Relaxed structures: NbSe2IBr

In NbSe2IBr, one I atom in 6 was replaced by S, Cl or Te. All runs used one cell of 30 atoms, in which the atoms and the lattice relaxed.

NbSe2IBr (P-1), relaxed in r2SCAN+D3(BJ)-ATM:
{"group": "P-1", "cell": {"a": 6.79, "b": 6.952, "c": 7.773, "alpha": 64.36, "beta": 87.18, "gamma": 61.11}, "sites": [["Br", "2i", 0.1392, 0.2635, 0.2198], ["I", "2i", 0.0328, 0.1672, 0.7549], ["Nb", "2i", 0.2536, 0.6172, 0.9993], ["Se", "2i", 0.4238, 0.6745, 0.6808], ["Se", "2i", 0.4711, 0.2907, 0.8728]]}

NbSe2IBr (P-1), relaxed in HSE06+D3(BJ):
{"group": "P-1", "cell": {"a": 6.677, "b": 6.78, "c": 7.456, "alpha": 64.34, "beta": 87.42, "gamma": 61.24}, "sites": [["Br", "2i", 0.1422, 0.2585, 0.2253], ["I", "2i", 0.0311, 0.1722, 0.7479], ["Nb", "2i", 0.2533, 0.6186, 0.9984], ["Se", "2i", 0.4236, 0.6778, 0.6691], ["Se", "2i", 0.4699, 0.2873, 0.8671]]}

S substituting for I in NbSe2IBr (P-1), 1 in 6, spin-polarized, relaxed in r2SCAN+D3(BJ):
30
Lattice="3.5791 -2.4964 -6.8436 -6.6106 3.5676 -6.7241 10.2043 5.8882 -0.0857" pbc="T T T"
S -2.423 1.204 -12.388
Br 5.243 4.71 -12.131
Se 2.058 3.915 -11.388
Se 5.344 6.582 -9.049
Se 1.97 0.572 -8.915
I 6.214 3.341 -8.474
I -0.48 3.374 -8.427
Br 8.885 5.822 -8.397
Br 2.107 5.821 -8.273
Se 9.6 2.18 -7.758
Se -3.95 2.365 -7.694
Se 2.897 2.122 -7.512
Nb 4.014 7.305 -6.859
Nb 3.263 -0.487 -6.814
Nb 7.395 1.145 -6.822
Nb 0.57 1.217 -6.761
Nb -0.227 5.81 -6.755
Nb 6.544 5.82 -6.848
Se 11.078 4.614 -6.103
Se 4.323 4.896 -5.867
Se -2.451 4.768 -5.835
Br 5.109 0.962 -5.253
Br -1.711 1.222 -5.284
I 7.644 3.602 -5.153
I 0.94 3.628 -5.061
Se 1.892 0.254 -4.655
Se 5.278 6.586 -4.657
Se 5.105 3.03 -2.201
I 9.423 5.711 -1.942
Br 1.937 2.3 -1.525

S substituting for I in NbSe2IBr (P-1), 1 in 6, spin-polarized, relaxed in rVV10:
30
Lattice="3.5968 -2.5247 -6.7866 -6.7351 3.614 -6.7183 10.33 5.9326 -0.0374" pbc="T T T"
S -2.534 1.221 -12.298
Br 5.224 4.756 -12.006
Se 2.011 3.961 -11.263
Se 5.382 6.64 -9.028
Se 1.965 0.577 -8.908
I -0.528 3.396 -8.407
I 6.258 3.361 -8.432
Br 8.978 5.859 -8.342
Br 2.106 5.862 -8.245
Se 9.698 2.199 -7.685
Se -4.024 2.417 -7.686
Se 2.919 2.155 -7.468
Nb 3.261 -0.489 -6.762
Nb 6.593 5.874 -6.784
Nb 4.026 7.384 -6.799
Nb 7.455 1.147 -6.744
Nb 0.563 1.223 -6.715
Nb -0.275 5.862 -6.721
Se 11.168 4.63 -5.99
Se -2.54 4.804 -5.792
Se 4.333 4.93 -5.804
Br 5.128 0.981 -5.163
Br -1.773 1.255 -5.24
I 7.71 3.639 -5.058
I 0.925 3.673 -4.996
Se 1.883 0.264 -4.563
Se 5.306 6.655 -4.559
Se 5.166 3.04 -2.216
I 9.523 5.743 -1.921
Br 1.967 2.311 -1.539

S substituting for I in NbSe2IBr (P-1), 1 in 6, spin-polarized, relaxed in r2SCAN+D3(BJ)-ATM:
30
Lattice="3.5866 -2.4949 -6.9049 -6.6139 3.5774 -6.7832 10.2183 5.9018 -0.0965" pbc="T T T"
S -2.418 1.216 -12.516
Br 5.26 4.73 -12.256
Se 2.068 3.934 -11.513
Se 5.354 6.596 -9.118
Se 1.978 0.579 -8.977
I -0.473 3.388 -8.491
I 6.226 3.355 -8.539
Br 8.899 5.841 -8.469
Br 2.112 5.841 -8.342
Se 9.614 2.189 -7.822
Se -3.953 2.37 -7.756
Se 2.903 2.127 -7.57
Nb 3.272 -0.484 -6.878
Nb 7.408 1.153 -6.888
Nb 6.556 5.839 -6.915
Nb 4.024 7.325 -6.931
Nb 0.573 1.224 -6.823
Nb -0.221 5.827 -6.817
Se 11.099 4.632 -6.181
Se -2.444 4.784 -5.899
Se 4.335 4.918 -5.934
Br 5.123 0.964 -5.314
Br -1.707 1.224 -5.34
I 7.654 3.614 -5.217
I 0.945 3.637 -5.121
Se 1.897 0.257 -4.717
Se 5.289 6.613 -4.728
Se 5.114 3.036 -2.205
I 9.439 5.726 -1.961
Br 1.938 2.308 -1.531

S substituting for I in NbSe2IBr (P-1), 1 in 6, spin-polarized, relaxed in HSE06+D3(BJ):
30
Lattice="3.5227 -2.4773 -6.6102 -6.5245 3.4963 -6.4881 10.0243 5.7373 -0.0542" pbc="T T T"
S -2.386 1.151 -11.904
Br 5.132 4.559 -11.666
Se 2.006 3.779 -10.926
Se 5.235 6.428 -8.771
Se 1.924 0.538 -8.659
I 6.1 3.228 -8.205
I -0.501 3.282 -8.166
Br 8.718 5.66 -8.116
Br 2.055 5.662 -8.001
Se 9.454 2.116 -7.509
Se -3.889 2.34 -7.437
Se 2.856 2.08 -7.275
Nb 3.2 -0.495 -6.57
Nb 7.269 1.085 -6.576
Nb 6.417 5.654 -6.59
Nb 3.922 7.112 -6.587
Nb 0.55 1.176 -6.518
Nb -0.254 5.668 -6.516
Se 10.866 4.442 -5.827
Se -2.461 4.633 -5.595
Se 4.221 4.711 -5.622
Br -1.704 1.193 -5.066
Br 5.009 0.923 -5.036
I 7.516 3.491 -4.928
I 0.905 3.545 -4.849
Se 1.855 0.232 -4.428
Se 5.166 6.386 -4.408
Se 5.007 2.965 -2.178
I 9.252 5.558 -1.86
Br 1.899 2.244 -1.498

Cl substituting for I in NbSe2IBr (P-1), 1 in 6, relaxed in r2SCAN+D3(BJ):
30
Lattice="3.5977 -2.4844 -6.8666 -6.5498 3.5883 -6.7097 10.1711 5.9125 -0.1522" pbc="T T T"
Cl -2.377 1.197 -12.274
Br 5.315 4.73 -12.184
Se 2.119 3.954 -11.435
Se 5.345 6.629 -9.074
Se 1.956 0.626 -9.02
I -0.451 3.401 -8.458
I 6.236 3.372 -8.539
Br 8.895 5.843 -8.458
Br 2.151 5.867 -8.314
Se 9.607 2.195 -7.813
Se 2.902 2.199 -7.664
Se -3.892 2.367 -7.651
Nb 3.185 -0.287 -6.883
Nb 7.399 1.162 -6.888
Nb 6.576 5.84 -6.896
Nb 4.039 7.31 -6.884
Nb 0.666 1.204 -6.795
Nb -0.188 5.827 -6.784
Se 11.112 4.651 -6.132
Se -2.405 4.795 -5.858
Se 4.356 4.9 -5.924
Br 5.086 0.998 -5.339
Br -1.651 1.208 -5.279
I 7.664 3.612 -5.212
I 0.986 3.646 -5.108
Se 1.924 0.313 -4.651
Se 5.312 6.574 -4.695
Se 5.091 3.039 -2.241
I 9.409 5.77 -1.941
Br 1.917 2.302 -1.531

Cl substituting for I in NbSe2IBr (P-1), 1 in 6, relaxed in rVV10:
30
Lattice="3.6271 -2.5138 -6.8145 -6.6766 3.643 -6.7015 10.2992 5.9471 -0.1146" pbc="T T T"
Cl -2.469 1.222 -12.189
Br 5.314 4.781 -12.072
Se 2.084 4.004 -11.32
Se 5.382 6.68 -9.059
Se 1.96 0.626 -9.01
I 6.286 3.386 -8.505
I -0.493 3.431 -8.448
Br 8.986 5.88 -8.415
Br 2.151 5.912 -8.294
Se 9.718 2.213 -7.755
Se 2.926 2.232 -7.619
Se -3.965 2.422 -7.642
Nb 3.202 -0.297 -6.831
Nb 0.648 1.222 -6.753
Nb 7.473 1.16 -6.822
Nb -0.232 5.889 -6.756
Nb 6.626 5.887 -6.839
Nb 4.055 7.381 -6.832
Se 11.217 4.661 -6.041
Se 4.367 4.927 -5.867
Se -2.487 4.836 -5.826
Br 5.122 1 -5.256
Br -1.714 1.241 -5.229
I 7.737 3.642 -5.126
I 0.968 3.696 -5.046
Se 1.92 0.325 -4.567
Se 5.34 6.636 -4.602
Se 5.155 3.048 -2.264
I 9.522 5.794 -1.927
Br 1.945 2.309 -1.546

Cl substituting for I in NbSe2IBr (P-1), 1 in 6, relaxed in r2SCAN+D3(BJ)-ATM:
30
Lattice="3.6066 -2.4818 -6.9276 -6.5508 3.599 -6.7665 10.1843 5.9264 -0.167" pbc="T T T"
Cl -2.369 1.211 -12.398
Br 5.336 4.751 -12.31
Se 2.132 3.976 -11.558
Se 1.964 0.633 -9.083
Se 5.357 6.645 -9.145
I 6.249 3.387 -8.606
I -0.444 3.415 -8.521
Br 8.91 5.861 -8.532
Br 2.158 5.888 -8.383
Se 9.622 2.204 -7.879
Se 2.909 2.206 -7.726
Se -3.892 2.372 -7.71
Nb 7.413 1.171 -6.955
Nb 6.591 5.86 -6.966
Nb 4.051 7.332 -6.956
Nb 3.194 -0.28 -6.946
Nb 0.672 1.211 -6.858
Nb -0.18 5.845 -6.846
Se 11.135 4.672 -6.211
Se 4.37 4.923 -5.993
Se -2.397 4.812 -5.922
Br 5.101 1.003 -5.403
Br -1.645 1.212 -5.335
I 7.677 3.626 -5.278
I 0.993 3.657 -5.169
Se 5.326 6.6 -4.767
Se 1.932 0.32 -4.713
Se 5.1 3.044 -2.247
I 9.423 5.785 -1.962
Br 1.919 2.31 -1.539

Cl substituting for I in NbSe2IBr (P-1), 1 in 6, relaxed in HSE06+D3(BJ):
30
Lattice="3.5476 -2.4636 -6.6417 -6.4608 3.5167 -6.476 9.997 5.764 -0.1283" pbc="T T T"
Cl -2.337 1.146 -11.806
Br 5.215 4.583 -11.732
Se 2.081 3.825 -10.985
Se 1.917 0.597 -8.771
Se 5.238 6.471 -8.807
I 6.13 3.259 -8.279
I -0.464 3.309 -8.201
Br 8.737 5.683 -8.193
Br 2.101 5.711 -8.047
Se 9.469 2.134 -7.577
Se 2.866 2.159 -7.429
Se -3.825 2.339 -7.406
Nb 6.456 5.676 -6.652
Nb 3.134 -0.308 -6.65
Nb 7.282 1.106 -6.65
Nb 0.65 1.167 -6.561
Nb 3.956 7.126 -6.622
Nb -0.207 5.688 -6.548
Se 10.908 4.483 -5.881
Se 4.26 4.725 -5.688
Se -2.405 4.661 -5.62
Br 5.001 0.965 -5.127
Br -1.634 1.182 -5.073
I 7.545 3.507 -4.997
I 0.958 3.561 -4.898
Se 5.215 6.379 -4.457
Se 1.892 0.284 -4.435
Se 4.995 2.974 -2.219
I 9.244 5.617 -1.879
Br 1.88 2.244 -1.501

Te substituting for I in NbSe2IBr (P-1), 1 in 6, spin-polarized, relaxed in r2SCAN+D3(BJ):
30
Lattice="3.5948 -2.5048 -6.8413 -6.5681 3.6298 -6.7022 10.1829 5.9659 -0.1426" pbc="T T T"
Br 5.296 4.744 -12.142
Te -2.239 1.27 -11.985
Se 2.093 4.006 -11.421
Se 5.366 6.684 -9.071
Se 1.925 0.624 -8.996
I 6.268 3.402 -8.554
I -0.519 3.433 -8.449
Br 8.904 5.883 -8.415
Br 2.107 5.929 -8.331
Se 9.633 2.198 -7.801
Se 2.861 2.24 -7.676
Se -3.932 2.349 -7.579
Nb 7.408 1.195 -6.886
Nb 6.578 5.855 -6.884
Nb 4.016 7.284 -6.857
Nb 3.21 -0.243 -6.846
Nb 0.628 1.24 -6.785
Nb -0.212 5.885 -6.796
Se 11.13 4.76 -6.069
Se 4.363 4.842 -5.967
Se -2.453 4.88 -5.869
Br 5.106 1.14 -5.347
Br -1.686 1.212 -5.254
I 7.715 3.65 -5.217
I 0.936 3.701 -5.123
Se 5.273 6.504 -4.683
Se 1.899 0.42 -4.629
Se 5.104 3.074 -2.26
I 9.448 5.824 -1.841
Br 1.917 2.376 -1.558

Te substituting for I in NbSe2IBr (P-1), 1 in 6, spin-polarized, relaxed in rVV10:
30
Lattice="3.6077 -2.5479 -6.7728 -6.7164 3.6739 -6.6939 10.3193 6.0086 -0.0669" pbc="T T T"
Br 5.259 4.772 -11.996
Te -2.344 1.274 -11.879
Se 2.032 4.043 -11.27
Se 1.914 0.606 -8.957
Se 5.411 6.721 -9.035
I 6.306 3.404 -8.482
I -0.584 3.452 -8.415
Br 8.989 5.912 -8.323
Br 2.092 5.97 -8.293
Se 9.733 2.208 -7.704
Se 2.869 2.257 -7.602
Se -4.043 2.393 -7.568
Nb 3.218 -0.274 -6.766
Nb 7.471 1.185 -6.781
Nb 6.618 5.897 -6.796
Nb 4.013 7.344 -6.784
Nb 0.584 1.25 -6.723
Nb -0.274 5.941 -6.746
Se 11.221 4.769 -5.93
Se 4.365 4.859 -5.882
Se -2.557 4.918 -5.806
Br 5.123 1.144 -5.232
Br -1.773 1.235 -5.197
I 7.778 3.679 -5.098
I 0.901 3.741 -5.041
Se 5.279 6.57 -4.569
Se 1.872 0.418 -4.529
Se 5.171 3.087 -2.258
I 9.567 5.856 -1.784
Br 1.951 2.39 -1.558

Te substituting for I in NbSe2IBr (P-1), 1 in 6, spin-polarized, relaxed in r2SCAN+D3(BJ)-ATM:
30
Lattice="3.6015 -2.5038 -6.8992 -6.571 3.6393 -6.7581 10.1966 5.9811 -0.1531" pbc="T T T"
Br 5.312 4.762 -12.259
Te -2.238 1.28 -12.1
Se 2.102 4.026 -11.54
Se 1.931 0.629 -9.057
Se 5.375 6.703 -9.134
I 6.282 3.418 -8.619
I -0.513 3.447 -8.51
Br 8.918 5.905 -8.485
Br 2.113 5.95 -8.396
Se 9.646 2.206 -7.863
Se 2.867 2.246 -7.736
Se -3.933 2.353 -7.634
Nb 3.217 -0.237 -6.906
Nb 7.42 1.203 -6.95
Nb -0.207 5.902 -6.856
Nb 6.591 5.874 -6.948
Nb 4.027 7.304 -6.922
Nb 0.633 1.246 -6.845
Se 11.151 4.782 -6.14
Se 4.375 4.863 -6.031
Se -2.448 4.897 -5.931
Br 5.118 1.144 -5.406
Br -1.681 1.214 -5.308
I 7.726 3.662 -5.279
I 0.941 3.711 -5.181
Se 1.905 0.426 -4.689
Se 5.285 6.526 -4.747
Se 5.113 3.08 -2.265
I 9.462 5.841 -1.855
Br 1.919 2.384 -1.564

Te substituting for I in NbSe2IBr (P-1), 1 in 6, spin-polarized, relaxed in HSE06+D3(BJ):
30
Lattice="3.5424 -2.4771 -6.6177 -6.4704 3.5604 -6.4715 9.9938 5.8066 -0.1252" pbc="T T T"
Br 5.193 4.607 -11.695
Te -2.198 1.23 -11.532
Se 2.047 3.875 -10.975
Se 1.878 0.606 -8.762
Se 5.254 6.53 -8.811
I 6.149 3.287 -8.296
I -0.531 3.339 -8.196
Br 8.739 5.7 -8.146
Br 2.055 5.773 -8.07
Se 9.484 2.136 -7.564
Se 2.818 2.213 -7.46
Se -3.852 2.333 -7.337
Nb 7.281 1.136 -6.652
Nb 3.145 -0.244 -6.63
Nb 0.62 1.2 -6.552
Nb -0.233 5.74 -6.564
Nb 6.45 5.689 -6.644
Nb 3.929 7.101 -6.605
Se 10.922 4.576 -5.822
Se 4.257 4.671 -5.734
Se -2.456 4.737 -5.634
Br 5.01 1.1 -5.145
Br -1.662 1.182 -5.043
I 7.581 3.539 -5.003
I 0.91 3.615 -4.914
Se 5.17 6.312 -4.452
Se 1.878 0.387 -4.413
Se 5.002 3.002 -2.238
I 9.269 5.664 -1.793
Br 1.878 2.309 -1.531
